Relaxed structures from a DFT study of an adlayer of atomic F on Si/Ti-terminated Ti5Si3(0001)

They can include metastable forms and reference structures, such as a clean host or a free molecule. Learned potentials proposed many of the starting structures, and made any amorphous part.

A slab (F9Si36Ti54, net moment 1.2 μB), relaxed in rev-vdW-DF2 with the first 48 atoms held:
99
Lattice="12.894 0 0 -6.447 11.1665 0 0 0 22.5" pbc="T T F"
Si 6.447 0.807 6
Si 2.525 1.458 6
Si 10.369 1.458 6
Ti 0 1.858 6
Ti 4.838 2.793 6
Ti 8.056 2.793 6
Si 0 4.529 6
Si 3.922 5.18 6
Si 8.972 5.18 6
Ti 6.447 5.58 6
Ti -1.609 6.515 6
Ti 1.609 6.515 6
Si 6.447 8.251 6
Si -2.525 8.902 6
Si 2.525 8.902 6
Ti 0 9.303 6
Ti -4.838 10.237 6
Ti 4.838 10.237 6
Ti 4.298 0 7.276
Ti 8.596 0 7.276
Ti -2.149 3.722 7.276
Ti 2.149 3.722 7.276
Ti -4.298 7.444 7.276
Ti 4.298 7.444 7.276
Ti 1.609 0.929 8.552
Ti 11.285 0.929 8.552
Ti 6.447 1.864 8.552
Si 3.922 2.264 8.552
Si 8.972 2.264 8.552
Si 0 2.915 8.552
Ti 4.838 4.651 8.552
Ti 8.056 4.651 8.552
Ti 0 5.586 8.552
Si -2.525 5.987 8.552
Si 2.525 5.987 8.552
Si 6.447 6.637 8.552
Ti -1.609 8.373 8.552
Ti 1.609 8.373 8.552
Ti 6.447 9.308 8.552
Si -3.922 9.709 8.552
Si 3.922 9.709 8.552
Si 0 10.36 8.552
Ti 4.298 0 9.829
Ti 8.596 0 9.829
Ti -2.149 3.722 9.829
Ti 2.149 3.722 9.829
Ti -4.298 7.444 9.829
Ti 4.298 7.444 9.829
Ti -0.013 1.81 11.018
Ti 8.008 2.806 11.018
Ti 6.434 5.532 11.018
Ti 1.561 6.528 11.018
Ti -0.013 9.255 11.019
Ti -4.886 10.25 11.018
Si 2.533 1.463 11.073
Ti 4.846 2.798 11.09
Si 8.98 5.185 11.072
Ti -1.601 6.52 11.09
Si 2.533 8.907 11.072
Ti 4.846 10.242 11.09
Si 6.438 0.752 11.215
Si 10.318 1.477 11.216
Si -0.009 4.474 11.215
Si 3.871 5.199 11.214
Si 6.438 8.196 11.215
Si -2.576 8.921 11.214
Ti 4.23 0.053 12.496
Ti 2.162 3.637 12.496
Ti 10.677 3.776 12.496
Ti 8.609 7.359 12.496
Ti 4.23 7.498 12.496
Ti 2.162 11.08 12.496
Si 8.958 2.219 13.427
Si -0.047 2.925 13.428
Si 2.51 5.941 13.428
Si 6.4 6.648 13.427
Si -3.936 9.663 13.427
Si -0.047 10.37 13.428
Ti 1.51 0.873 13.487
Ti 7.958 4.595 13.487
Ti 1.511 8.316 13.487
Si 3.89 2.246 13.657
Si -2.557 5.968 13.657
Si 3.891 9.69 13.658
Ti 11.259 0.942 13.956
Ti 6.444 1.835 13.956
Ti 4.811 4.663 13.955
Ti -0.002 5.558 13.955
Ti -1.637 8.386 13.956
Ti 6.444 9.279 13.956
F 0.125 0.072 14.695
F 6.572 3.795 14.694
F 0.125 7.516 14.694
F 10.851 1.284 15.65
F 0.09 5.031 15.649
F 4.4 5.007 15.649
F 6.535 1.309 15.651
F -2.046 8.727 15.651
F 6.536 8.755 15.651

A slab (F9Si36Ti54, net moment 1.2 μB), relaxed in rev-vdW-DF2 with the first 48 atoms held:
99
Lattice="12.894 0 0 -6.447 11.1665 0 0 0 22.5" pbc="T T F"
Si 6.447 0.807 6
Si 2.525 1.458 6
Si 10.369 1.458 6
Ti 0 1.858 6
Ti 4.838 2.793 6
Ti 8.056 2.793 6
Si 0 4.529 6
Si 3.922 5.18 6
Si 8.972 5.18 6
Ti 6.447 5.58 6
Ti -1.609 6.515 6
Ti 1.609 6.515 6
Si 6.447 8.251 6
Si -2.525 8.902 6
Si 2.525 8.902 6
Ti 0 9.303 6
Ti -4.838 10.237 6
Ti 4.838 10.237 6
Ti 4.298 0 7.276
Ti 8.596 0 7.276
Ti -2.149 3.722 7.276
Ti 2.149 3.722 7.276
Ti -4.298 7.444 7.276
Ti 4.298 7.444 7.276
Ti 1.609 0.929 8.552
Ti 11.285 0.929 8.552
Ti 6.447 1.864 8.552
Si 3.922 2.264 8.552
Si 8.972 2.264 8.552
Si 0 2.915 8.552
Ti 4.838 4.651 8.552
Ti 8.056 4.651 8.552
Ti 0 5.586 8.552
Si -2.525 5.987 8.552
Si 2.525 5.987 8.552
Si 6.447 6.637 8.552
Ti -1.609 8.373 8.552
Ti 1.609 8.373 8.552
Ti 6.447 9.308 8.552
Si -3.922 9.709 8.552
Si 3.922 9.709 8.552
Si 0 10.36 8.552
Ti 4.298 0 9.829
Ti 8.596 0 9.829
Ti -2.149 3.722 9.829
Ti 2.149 3.722 9.829
Ti -4.298 7.444 9.829
Ti 4.298 7.444 9.829
Ti 0.014 1.813 11.024
Ti 6.451 5.536 11.035
Ti -1.579 6.535 11.022
Ti 1.579 6.528 11.041
Ti -0.006 9.256 11.018
Ti 4.878 10.248 11.037
Si 2.571 1.48 11.141
Si 10.352 1.466 11.105
Ti 4.872 2.8 11.064
Ti 8.042 2.793 11.074
Si -2.558 8.916 11.099
Ti -4.861 10.253 11.076
Si 6.455 0.751 11.214
Si -0.001 4.484 11.203
Si 3.895 5.194 11.156
Si 9.009 5.194 11.194
Si 6.448 8.199 11.198
Si 2.558 8.914 11.172
Ti 2.179 3.733 12.497
Ti 10.729 3.669 12.487
Ti 4.281 7.419 12.494
Ti -4.278 7.455 12.496
Ti -2.17 11.129 12.501
Ti 2.212 11.165 12.494
Si 0.018 2.94 13.446
Si -2.526 5.955 13.437
Si 0.024 10.362 13.418
Ti 1.558 0.888 13.538
Ti 11.382 0.884 13.518
Si 3.876 2.214 13.539
Si 2.479 6.009 13.506
Si 6.452 6.627 13.462
Ti -1.536 8.319 13.486
Si 3.967 9.69 13.501
Si 9.025 2.214 13.59
Si -3.876 9.668 13.608
Ti 6.452 1.81 13.932
Ti 8.075 4.641 13.919
Ti 4.811 4.652 13.924
Ti -0.021 5.585 13.937
Ti 1.615 8.392 13.944
Ti 6.466 9.274 13.99
F 0.018 0.143 14.675
F 6.445 3.696 14.712
F -0.143 7.529 14.693
F 6.426 1.236 15.618
F 4.343 4.937 15.615
F -0.064 5.04 15.629
F 8.556 4.962 15.603
F 2.042 8.7 15.641
F 6.443 8.835 15.708

A slab (F9Si36Ti54, net moment 1.3 μB), relaxed in rev-vdW-DF2 with the first 48 atoms held:
99
Lattice="12.894 0 0 -6.447 11.1665 0 0 0 22.5" pbc="T T F"
Si 6.447 0.807 6
Si 2.525 1.458 6
Si 10.369 1.458 6
Ti 0 1.858 6
Ti 4.838 2.793 6
Ti 8.056 2.793 6
Si 0 4.529 6
Si 3.922 5.18 6
Si 8.972 5.18 6
Ti 6.447 5.58 6
Ti -1.609 6.515 6
Ti 1.609 6.515 6
Si 6.447 8.251 6
Si -2.525 8.902 6
Si 2.525 8.902 6
Ti 0 9.303 6
Ti -4.838 10.237 6
Ti 4.838 10.237 6
Ti 4.298 0 7.276
Ti 8.596 0 7.276
Ti -2.149 3.722 7.276
Ti 2.149 3.722 7.276
Ti -4.298 7.444 7.276
Ti 4.298 7.444 7.276
Ti 1.609 0.929 8.552
Ti 11.285 0.929 8.552
Ti 6.447 1.864 8.552
Si 3.922 2.264 8.552
Si 8.972 2.264 8.552
Si 0 2.915 8.552
Ti 4.838 4.651 8.552
Ti 8.056 4.651 8.552
Ti 0 5.586 8.552
Si -2.525 5.987 8.552
Si 2.525 5.987 8.552
Si 6.447 6.637 8.552
Ti -1.609 8.373 8.552
Ti 1.609 8.373 8.552
Ti 6.447 9.308 8.552
Si -3.922 9.709 8.552
Si 3.922 9.709 8.552
Si 0 10.36 8.552
Ti 4.298 0 9.829
Ti 8.596 0 9.829
Ti -2.149 3.722 9.829
Ti 2.149 3.722 9.829
Ti -4.298 7.444 9.829
Ti 4.298 7.444 9.829
Ti -0.019 1.804 11.023
Ti 8.024 2.796 11.048
Ti 6.455 5.54 11.028
Ti 1.585 6.516 11.023
Ti -0.015 9.249 11.015
Si 2.541 1.464 11.128
Si 10.315 1.487 11.14
Ti 4.868 2.795 11.05
Si 9.008 5.184 11.106
Si 2.544 8.907 11.093
Ti -4.886 10.25 11.051
Ti 4.838 10.257 11.063
Si 6.44 0.749 11.207
Si 0.008 4.474 11.196
Si 3.897 5.186 11.169
Ti -1.586 6.541 11.195
Si 6.423 8.212 11.171
Si -2.579 8.935 11.164
Ti 4.244 0.025 12.497
Ti -2.145 3.744 12.537
Ti 2.201 3.667 12.484
Ti 4.255 7.431 12.482
Ti 8.556 7.422 12.454
Ti 2.158 11.11 12.492
Si 0.027 2.892 13.446
Si -0.04 10.361 13.431
Ti 11.355 0.849 13.493
Si 9.06 2.186 13.509
Si 3.982 2.276 13.546
Ti 7.967 4.574 13.469
Si 2.522 5.949 13.473
Si 6.419 6.626 13.453
Ti 1.491 8.293 13.453
Si -3.927 9.674 13.519
Ti -1.6 8.35 13.621
Si 3.847 9.637 13.574
Si -2.716 5.936 13.664
Ti 6.482 1.819 13.942
Ti 0.06 5.509 13.871
Ti 6.415 9.259 13.941
Ti 1.617 0.917 13.95
Ti 4.85 4.65 13.958
F 0.019 7.519 14.608
F 12.751 0.045 14.691
F 6.61 3.765 14.693
F -2.335 6.939 15.069
F 6.535 1.284 15.641
F 0.012 5.055 15.594
F 6.426 8.738 15.643
F 2.035 1.18 15.657
F 4.431 4.962 15.657

A slab (F12Si36Ti54, net moment 1.1 μB), relaxed in rev-vdW-DF2 with the first 48 atoms held:
102
Lattice="12.894 0 0 -6.447 11.1665 0 0 0 22.5" pbc="T T F"
Si 6.447 0.807 6
Si 2.525 1.458 6
Si 10.369 1.458 6
Ti 0 1.858 6
Ti 4.838 2.793 6
Ti 8.056 2.793 6
Si 0 4.529 6
Si 3.922 5.18 6
Si 8.972 5.18 6
Ti 6.447 5.58 6
Ti -1.609 6.515 6
Ti 1.609 6.515 6
Si 6.447 8.251 6
Si -2.525 8.902 6
Si 2.525 8.902 6
Ti 0 9.303 6
Ti -4.838 10.237 6
Ti 4.838 10.237 6
Ti 4.298 0 7.276
Ti 8.596 0 7.276
Ti -2.149 3.722 7.276
Ti 2.149 3.722 7.276
Ti -4.298 7.444 7.276
Ti 4.298 7.444 7.276
Ti 1.609 0.929 8.552
Ti 11.285 0.929 8.552
Ti 6.447 1.864 8.552
Si 3.922 2.264 8.552
Si 8.972 2.264 8.552
Si 0 2.915 8.552
Ti 4.838 4.651 8.552
Ti 8.056 4.651 8.552
Ti 0 5.586 8.552
Si -2.525 5.987 8.552
Si 2.525 5.987 8.552
Si 6.447 6.637 8.552
Ti -1.609 8.373 8.552
Ti 1.609 8.373 8.552
Ti 6.447 9.308 8.552
Si -3.922 9.709 8.552
Si 3.922 9.709 8.552
Si 0 10.36 8.552
Ti 4.298 0 9.829
Ti 8.596 0 9.829
Ti -2.149 3.722 9.829
Ti 2.149 3.722 9.829
Ti -4.298 7.444 9.829
Ti 4.298 7.444 9.829
Ti 0 1.818 11.037
Ti 4.873 2.813 11.038
Ti 8.022 2.813 11.037
Ti 6.447 5.54 11.038
Ti -1.575 6.535 11.038
Ti 1.575 6.535 11.037
Ti 0 9.263 11.038
Ti -4.872 10.257 11.037
Ti 4.872 10.257 11.037
Si 6.447 0.763 11.178
Si 2.562 1.479 11.178
Si 10.332 1.479 11.177
Si 0 4.486 11.178
Si 3.885 5.202 11.178
Si 9.009 5.201 11.178
Si 6.447 8.208 11.178
Si -2.562 8.924 11.178
Si 2.562 8.924 11.178
Ti 4.299 0 12.493
Ti 8.597 0 12.492
Ti -2.148 3.722 12.492
Ti 2.149 3.722 12.492
Ti -4.298 7.444 12.492
Ti 4.299 7.444 12.492
Si 3.936 2.272 13.47
Si 8.96 2.272 13.47
Si 0.001 2.9 13.47
Si -2.511 5.994 13.47
Si 2.513 5.994 13.469
Si 6.448 6.622 13.47
Si -3.934 9.716 13.47
Si 3.936 9.716 13.47
Si 0.001 10.345 13.47
Ti 1.635 0.944 13.964
Ti 11.261 0.944 13.963
Ti 6.448 1.834 13.964
Ti 4.814 4.666 13.963
Ti 8.082 4.666 13.964
Ti 0.001 5.556 13.964
Ti -1.633 8.388 13.963
Ti 1.636 8.388 13.964
Ti 6.448 9.278 13.964
F 0.001 -0.001 14.741
F 6.448 3.722 14.741
F 0.001 7.444 14.741
F 2.124 1.228 15.641
F 10.77 1.228 15.639
F 6.448 1.268 15.64
F 4.323 4.95 15.639
F 8.572 4.949 15.64
F 0 4.991 15.64
F -2.124 8.671 15.639
F 2.125 8.671 15.64
F 6.447 8.712 15.64

A slab (F12Si36Ti54, net moment 1.1 μB), relaxed in rev-vdW-DF2 with the first 48 atoms held:
102
Lattice="12.894 0 0 -6.447 11.1665 0 0 0 22.5" pbc="T T F"
Si 6.447 0.807 6
Si 2.525 1.458 6
Si 10.369 1.458 6
Ti 0 1.858 6
Ti 4.838 2.793 6
Ti 8.056 2.793 6
Si 0 4.529 6
Si 3.922 5.18 6
Si 8.972 5.18 6
Ti 6.447 5.58 6
Ti -1.609 6.515 6
Ti 1.609 6.515 6
Si 6.447 8.251 6
Si -2.525 8.902 6
Si 2.525 8.902 6
Ti 0 9.303 6
Ti -4.838 10.237 6
Ti 4.838 10.237 6
Ti 4.298 0 7.276
Ti 8.596 0 7.276
Ti -2.149 3.722 7.276
Ti 2.149 3.722 7.276
Ti -4.298 7.444 7.276
Ti 4.298 7.444 7.276
Ti 1.609 0.929 8.552
Ti 11.285 0.929 8.552
Ti 6.447 1.864 8.552
Si 3.922 2.264 8.552
Si 8.972 2.264 8.552
Si 0 2.915 8.552
Ti 4.838 4.651 8.552
Ti 8.056 4.651 8.552
Ti 0 5.586 8.552
Si -2.525 5.987 8.552
Si 2.525 5.987 8.552
Si 6.447 6.637 8.552
Ti -1.609 8.373 8.552
Ti 1.609 8.373 8.552
Ti 6.447 9.308 8.552
Si -3.922 9.709 8.552
Si 3.922 9.709 8.552
Si 0 10.36 8.552
Ti 4.298 0 9.829
Ti 8.596 0 9.829
Ti -2.149 3.722 9.829
Ti 2.149 3.722 9.829
Ti -4.298 7.444 9.829
Ti 4.298 7.444 9.829
Ti -0.019 1.825 11.037
Ti 8.024 2.804 11.001
Ti -1.585 6.539 11.042
Ti 1.557 6.552 11.022
Ti -0.001 9.261 11.021
Ti -4.868 10.244 11.042
Si 2.53 1.457 11.121
Ti 4.849 2.834 11.149
Si -0.01 4.501 11.143
Si 8.988 5.19 11.135
Ti 6.41 5.534 11.141
Si 2.546 8.924 11.082
Ti 4.847 10.255 11.077
Si 6.44 0.772 11.167
Si 10.322 1.485 11.199
Si 3.844 5.218 11.152
Si 6.449 8.227 11.153
Si -2.573 8.93 11.224
Ti 2.099 3.678 12.444
Ti 4.284 0.066 12.509
Ti -2.143 3.764 12.475
Ti 8.585 7.377 12.521
Ti 4.269 7.495 12.454
Ti 2.147 11.128 12.473
Si 8.995 2.247 13.408
Si 2.577 5.934 13.44
Si -3.891 9.673 13.427
Si -0.015 10.353 13.441
Si -0.03 2.899 13.479
Si -2.454 6.016 13.517
Ti 1.536 8.323 13.482
Ti 4.854 4.633 13.577
Si 6.384 6.741 13.603
Si 3.848 9.679 13.584
Si 3.786 2.26 13.654
Ti 1.571 0.902 13.848
Ti 6.524 1.803 13.821
Ti 8.163 4.611 13.845
Ti 6.434 9.313 13.85
Ti 11.243 0.932 13.955
Ti 0.038 5.56 13.95
Ti -1.609 8.399 13.975
F 6.441 3.723 14.497
F 0.172 7.516 14.694
F 6.421 11.152 14.729
F 5.721 5.985 15.026
F 4.122 3.212 15.061
F 2.089 1.194 15.537
F 6.501 1.3 15.526
F 6.469 8.713 15.538
F 10.752 1.242 15.632
F 8.556 4.87 15.555
F 0.099 5.055 15.648
F -2.009 8.681 15.676

A slab (F12Si36Ti54, net moment 1.1 μB), relaxed in rev-vdW-DF2 with the first 48 atoms held:
102
Lattice="12.894 0 0 -6.447 11.1665 0 0 0 22.5" pbc="T T F"
Si 6.447 0.807 6
Si 2.525 1.458 6
Si 10.369 1.458 6
Ti 0 1.858 6
Ti 4.838 2.793 6
Ti 8.056 2.793 6
Si 0 4.529 6
Si 3.922 5.18 6
Si 8.972 5.18 6
Ti 6.447 5.58 6
Ti -1.609 6.515 6
Ti 1.609 6.515 6
Si 6.447 8.251 6
Si -2.525 8.902 6
Si 2.525 8.902 6
Ti 0 9.303 6
Ti -4.838 10.237 6
Ti 4.838 10.237 6
Ti 4.298 0 7.276
Ti 8.596 0 7.276
Ti -2.149 3.722 7.276
Ti 2.149 3.722 7.276
Ti -4.298 7.444 7.276
Ti 4.298 7.444 7.276
Ti 1.609 0.929 8.552
Ti 11.285 0.929 8.552
Ti 6.447 1.864 8.552
Si 3.922 2.264 8.552
Si 8.972 2.264 8.552
Si 0 2.915 8.552
Ti 4.838 4.651 8.552
Ti 8.056 4.651 8.552
Ti 0 5.586 8.552
Si -2.525 5.987 8.552
Si 2.525 5.987 8.552
Si 6.447 6.637 8.552
Ti -1.609 8.373 8.552
Ti 1.609 8.373 8.552
Ti 6.447 9.308 8.552
Si -3.922 9.709 8.552
Si 3.922 9.709 8.552
Si 0 10.36 8.552
Ti 4.298 0 9.829
Ti 8.596 0 9.829
Ti -2.149 3.722 9.829
Ti 2.149 3.722 9.829
Ti -4.298 7.444 9.829
Ti 4.298 7.444 9.829
Ti 0.012 1.825 11.037
Ti 4.867 2.804 11.025
Ti 6.465 5.528 11.025
Ti 1.584 6.54 11.039
Ti -0.007 9.259 11.031
Ti 4.871 10.237 11.038
Ti -4.877 10.254 11.032
Si 10.36 1.454 11.145
Si 0.016 4.499 11.141
Ti -1.574 6.541 11.051
Si 6.449 0.765 11.166
Si 2.562 1.477 11.173
Ti 8.041 2.827 11.151
Si 3.894 5.192 11.158
Si 9.028 5.212 11.152
Si 6.444 8.197 11.182
Si -2.568 8.924 11.181
Si 2.559 8.932 11.194
Ti -2.086 3.714 12.445
Ti 4.294 0.004 12.483
Ti 8.581 0.024 12.525
Ti 2.149 3.727 12.479
Ti 4.28 7.417 12.479
Ti 8.591 7.438 12.489
Si 3.912 9.683 13.446
Si 3.923 2.281 13.466
Si 0.022 2.882 13.474
Si -2.576 5.939 13.502
Si 2.499 5.986 13.483
Si 6.439 6.621 13.451
Si -3.93 9.71 13.454
Si -0.018 10.329 13.464
Si 9.125 2.238 13.592
Ti 8.006 4.625 13.591
Ti 11.325 0.887 13.866
Ti 6.381 1.79 13.878
Ti 4.814 4.663 13.935
Ti -1.652 8.372 13.935
Ti 6.445 9.26 13.922
Ti 1.64 0.931 13.959
Ti -0.012 5.534 13.952
Ti 1.619 8.376 13.951
F 6.513 3.734 14.616
F -0.027 7.424 14.723
F -6.421 11.124 14.737
F 8.829 3.219 15.002
F 10.812 1.208 15.547
F 2.133 1.221 15.635
F 6.442 1.3 15.582
F 4.388 4.931 15.631
F -0.019 4.971 15.632
F -2.143 8.651 15.617
F 2.093 8.658 15.633
F 6.432 8.668 15.597

A slab (F12Si36Ti54, net moment 1.2 μB), relaxed in rev-vdW-DF2 with the first 48 atoms held:
102
Lattice="12.894 0 0 -6.447 11.1665 0 0 0 22.5" pbc="T T F"
Si 6.447 0.807 6
Si 2.525 1.458 6
Si 10.369 1.458 6
Ti 0 1.858 6
Ti 4.838 2.793 6
Ti 8.056 2.793 6
Si 0 4.529 6
Si 3.922 5.18 6
Si 8.972 5.18 6
Ti 6.447 5.58 6
Ti -1.609 6.515 6
Ti 1.609 6.515 6
Si 6.447 8.251 6
Si -2.525 8.902 6
Si 2.525 8.902 6
Ti 0 9.303 6
Ti -4.838 10.237 6
Ti 4.838 10.237 6
Ti 4.298 0 7.276
Ti 8.596 0 7.276
Ti -2.149 3.722 7.276
Ti 2.149 3.722 7.276
Ti -4.298 7.444 7.276
Ti 4.298 7.444 7.276
Ti 1.609 0.929 8.552
Ti 11.285 0.929 8.552
Ti 6.447 1.864 8.552
Si 3.922 2.264 8.552
Si 8.972 2.264 8.552
Si 0 2.915 8.552
Ti 4.838 4.651 8.552
Ti 8.056 4.651 8.552
Ti 0 5.586 8.552
Si -2.525 5.987 8.552
Si 2.525 5.987 8.552
Si 6.447 6.637 8.552
Ti -1.609 8.373 8.552
Ti 1.609 8.373 8.552
Ti 6.447 9.308 8.552
Si -3.922 9.709 8.552
Si 3.922 9.709 8.552
Si 0 10.36 8.552
Ti 4.298 0 9.829
Ti 8.596 0 9.829
Ti -2.149 3.722 9.829
Ti 2.149 3.722 9.829
Ti -4.298 7.444 9.829
Ti 4.298 7.444 9.829
Ti 0.01 1.816 11.016
Ti 4.886 2.801 11.019
Ti 6.464 5.54 11.018
Ti -1.557 6.533 11.017
Ti 0.01 9.252 11.016
Ti 4.876 10.25 11.019
Si 10.351 1.47 11.101
Si 3.911 5.187 11.14
Ti 1.597 6.514 11.05
Si -2.542 8.914 11.13
Ti -4.867 10.255 11.054
Si 6.441 0.745 11.189
Si 2.571 1.474 11.177
Ti 8.035 2.8 11.155
Si 0.001 4.473 11.222
Si 9.022 5.212 11.188
Si 6.452 8.204 11.181
Si 2.569 8.913 11.193
Ti 8.618 0.014 12.481
Ti 2.212 3.726 12.485
Ti 10.694 3.678 12.532
Ti 4.31 7.395 12.479
Ti -4.272 7.499 12.484
Ti -2.176 11.118 12.488
Si 0.027 2.938 13.413
Si -2.488 6.006 13.421
Si 3.926 9.675 13.433
Si 0.012 10.319 13.418
Ti 11.422 0.845 13.465
Si 3.943 2.237 13.474
Si 2.545 5.971 13.512
Si 6.469 6.643 13.459
Si -3.973 9.742 13.545
Si 9.161 2.102 13.736
Ti 4.899 4.62 13.872
Ti 8.143 4.793 13.911
Ti 0.021 5.554 13.93
Ti -1.616 8.38 13.932
Ti 1.648 8.361 13.927
Ti 1.629 0.961 13.981
Ti 6.431 9.283 13.985
Ti 6.342 1.66 14.171
F 6.59 3.619 14.552
F 12.766 0.084 14.712
F 0.015 7.434 14.725
F 8.348 2.049 15.233
F 4.521 4.856 15.587
F -0.018 4.968 15.605
F 8.515 5.096 15.616
F -2.094 8.67 15.614
F 2.135 8.696 15.601
F 2.048 1.262 15.673
F 6.377 8.778 15.679
F 5.886 1.069 15.765

A slab (F15Si36Ti54, net moment 1.2 μB), relaxed in rev-vdW-DF2 with the first 48 atoms held:
105
Lattice="12.894 0 0 -6.447 11.1665 0 0 0 22.5" pbc="T T F"
Si 6.447 0.807 6
Si 2.525 1.458 6
Si 10.369 1.458 6
Ti 0 1.858 6
Ti 4.838 2.793 6
Ti 8.056 2.793 6
Si 0 4.529 6
Si 3.922 5.18 6
Si 8.972 5.18 6
Ti 6.447 5.58 6
Ti -1.609 6.515 6
Ti 1.609 6.515 6
Si 6.447 8.251 6
Si -2.525 8.902 6
Si 2.525 8.902 6
Ti 0 9.303 6
Ti -4.838 10.237 6
Ti 4.838 10.237 6
Ti 4.298 0 7.276
Ti 8.596 0 7.276
Ti -2.149 3.722 7.276
Ti 2.149 3.722 7.276
Ti -4.298 7.444 7.276
Ti 4.298 7.444 7.276
Ti 1.609 0.929 8.552
Ti 11.285 0.929 8.552
Ti 6.447 1.864 8.552
Si 3.922 2.264 8.552
Si 8.972 2.264 8.552
Si 0 2.915 8.552
Ti 4.838 4.651 8.552
Ti 8.056 4.651 8.552
Ti 0 5.586 8.552
Si -2.525 5.987 8.552
Si 2.525 5.987 8.552
Si 6.447 6.637 8.552
Ti -1.609 8.373 8.552
Ti 1.609 8.373 8.552
Ti 6.447 9.308 8.552
Si -3.922 9.709 8.552
Si 3.922 9.709 8.552
Si 0 10.36 8.552
Ti 4.298 0 9.829
Ti 8.596 0 9.829
Ti -2.149 3.722 9.829
Ti 2.149 3.722 9.829
Ti -4.298 7.444 9.829
Ti 4.298 7.444 9.829
Ti -0.008 1.836 11
Ti 8.04 2.811 11
Ti -1.586 6.52 10.999
Si 6.444 0.791 11.149
Si 2.54 1.463 11.148
Si 10.345 1.476 11.137
Ti 4.852 2.82 11.134
Si -0.004 4.5 11.137
Si 3.881 5.189 11.105
Si 8.999 5.191 11.137
Ti 6.436 5.54 11.133
Ti 1.58 6.546 11.132
Si 6.459 8.212 11.105
Si 2.552 8.933 11.103
Ti 0.016 9.277 11.134
Ti -4.868 10.236 11.134
Ti 4.878 10.248 11.133
Si -2.538 8.913 11.15
Ti -2.149 3.722 12.43
Ti 4.297 7.445 12.356
Ti 4.298 0.001 12.542
Ti 8.647 0.011 12.46
Ti 2.113 3.762 12.46
Ti 8.579 7.394 12.46
Si 8.982 2.28 13.421
Si -0.019 2.916 13.421
Si -2.516 5.97 13.42
Si 3.796 2.268 13.592
Ti 4.887 4.638 13.566
Si 2.681 5.97 13.605
Si 6.382 6.782 13.605
Ti 1.573 8.34 13.566
Ti 6.435 9.358 13.566
Si -3.86 9.598 13.593
Si 3.829 9.583 13.606
Si 0.065 10.468 13.594
Ti 1.583 0.976 13.755
Ti 11.248 1.016 13.831
Ti 6.501 1.864 13.756
Ti 8.151 4.639 13.831
Ti -0.059 5.51 13.832
Ti -1.636 8.326 13.757
F 6.452 3.766 14.514
F 0.037 7.418 14.514
F 6.407 11.15 14.514
F 4.138 3.193 15.025
F 5.73 6.039 15.044
F 2.367 6.908 15.044
F -4.835 9.431 15.024
F 4.797 9.388 15.045
F 0.697 9.708 15.025
F 2.051 1.207 15.468
F 10.776 1.23 15.53
F 6.465 1.346 15.469
F 8.571 4.942 15.53
F -0.008 4.994 15.531
F -2.067 8.614 15.47

A slab (F15Si36Ti54, net moment 1.2 μB), relaxed in rev-vdW-DF2 with the first 48 atoms held:
105
Lattice="12.894 0 0 -6.447 11.1665 0 0 0 22.5" pbc="T T F"
Si 6.447 0.807 6
Si 2.525 1.458 6
Si 10.369 1.458 6
Ti 0 1.858 6
Ti 4.838 2.793 6
Ti 8.056 2.793 6
Si 0 4.529 6
Si 3.922 5.18 6
Si 8.972 5.18 6
Ti 6.447 5.58 6
Ti -1.609 6.515 6
Ti 1.609 6.515 6
Si 6.447 8.251 6
Si -2.525 8.902 6
Si 2.525 8.902 6
Ti 0 9.303 6
Ti -4.838 10.237 6
Ti 4.838 10.237 6
Ti 4.298 0 7.276
Ti 8.596 0 7.276
Ti -2.149 3.722 7.276
Ti 2.149 3.722 7.276
Ti -4.298 7.444 7.276
Ti 4.298 7.444 7.276
Ti 1.609 0.929 8.552
Ti 11.285 0.929 8.552
Ti 6.447 1.864 8.552
Si 3.922 2.264 8.552
Si 8.972 2.264 8.552
Si 0 2.915 8.552
Ti 4.838 4.651 8.552
Ti 8.056 4.651 8.552
Ti 0 5.586 8.552
Si -2.525 5.987 8.552
Si 2.525 5.987 8.552
Si 6.447 6.637 8.552
Ti -1.609 8.373 8.552
Ti 1.609 8.373 8.552
Ti 6.447 9.308 8.552
Si -3.922 9.709 8.552
Si 3.922 9.709 8.552
Si 0 10.36 8.552
Ti 4.298 0 9.829
Ti 8.596 0 9.829
Ti -2.149 3.722 9.829
Ti 2.149 3.722 9.829
Ti -4.298 7.444 9.829
Ti 4.298 7.444 9.829
Ti -0.02 1.825 10.988
Ti 8.033 2.802 10.994
Si 2.526 1.462 11.109
Ti 4.85 2.814 11.137
Si -0.007 4.495 11.132
Si 3.885 5.185 11.106
Si 8.978 5.177 11.088
Ti 6.427 5.545 11.127
Ti -1.588 6.535 11.125
Ti 1.594 6.533 11.112
Si 6.456 8.22 11.092
Si -2.564 8.927 11.14
Si 2.539 8.929 11.074
Ti -0.013 9.267 11.104
Ti -4.869 10.239 11.137
Si 6.447 0.782 11.153
Si 10.318 1.485 11.205
Ti 4.863 10.253 11.154
Ti 4.303 7.462 12.345
Ti 2.131 3.72 12.442
Ti 8.576 7.372 12.425
Ti 4.259 0.048 12.492
Ti -2.157 3.807 12.479
Ti 2.174 11.098 12.521
Si 9.008 2.249 13.367
Si -0.023 2.9 13.394
Ti 1.594 8.281 13.47
Si 3.807 2.269 13.629
Ti 4.907 4.628 13.56
Si 2.707 5.935 13.552
Si 6.387 6.778 13.59
Ti -1.557 8.359 13.564
Ti 6.457 9.346 13.565
Si -3.816 9.566 13.579
Si -0.031 10.458 13.56
Ti 1.577 0.964 13.735
Ti 6.511 1.845 13.742
Ti 8.114 4.611 13.733
Ti 0.034 5.465 13.738
Si -2.607 6.004 13.659
Si 3.844 9.563 13.666
Ti 11.246 1 13.835
F 0.053 7.416 14.415
F 6.453 3.735 14.513
F 6.414 11.132 14.519
F 5.754 6.032 15.033
F 2.364 6.922 14.971
F -4.804 9.407 15.02
F -0.548 9.669 15.023
F 4.137 3.194 15.051
F -2.257 6.93 15.077
F 4.82 9.355 15.086
F 2.058 1.181 15.45
F 8.537 4.95 15.448
F 10.79 1.227 15.539
F 6.48 1.314 15.455
F 0.089 5.012 15.462
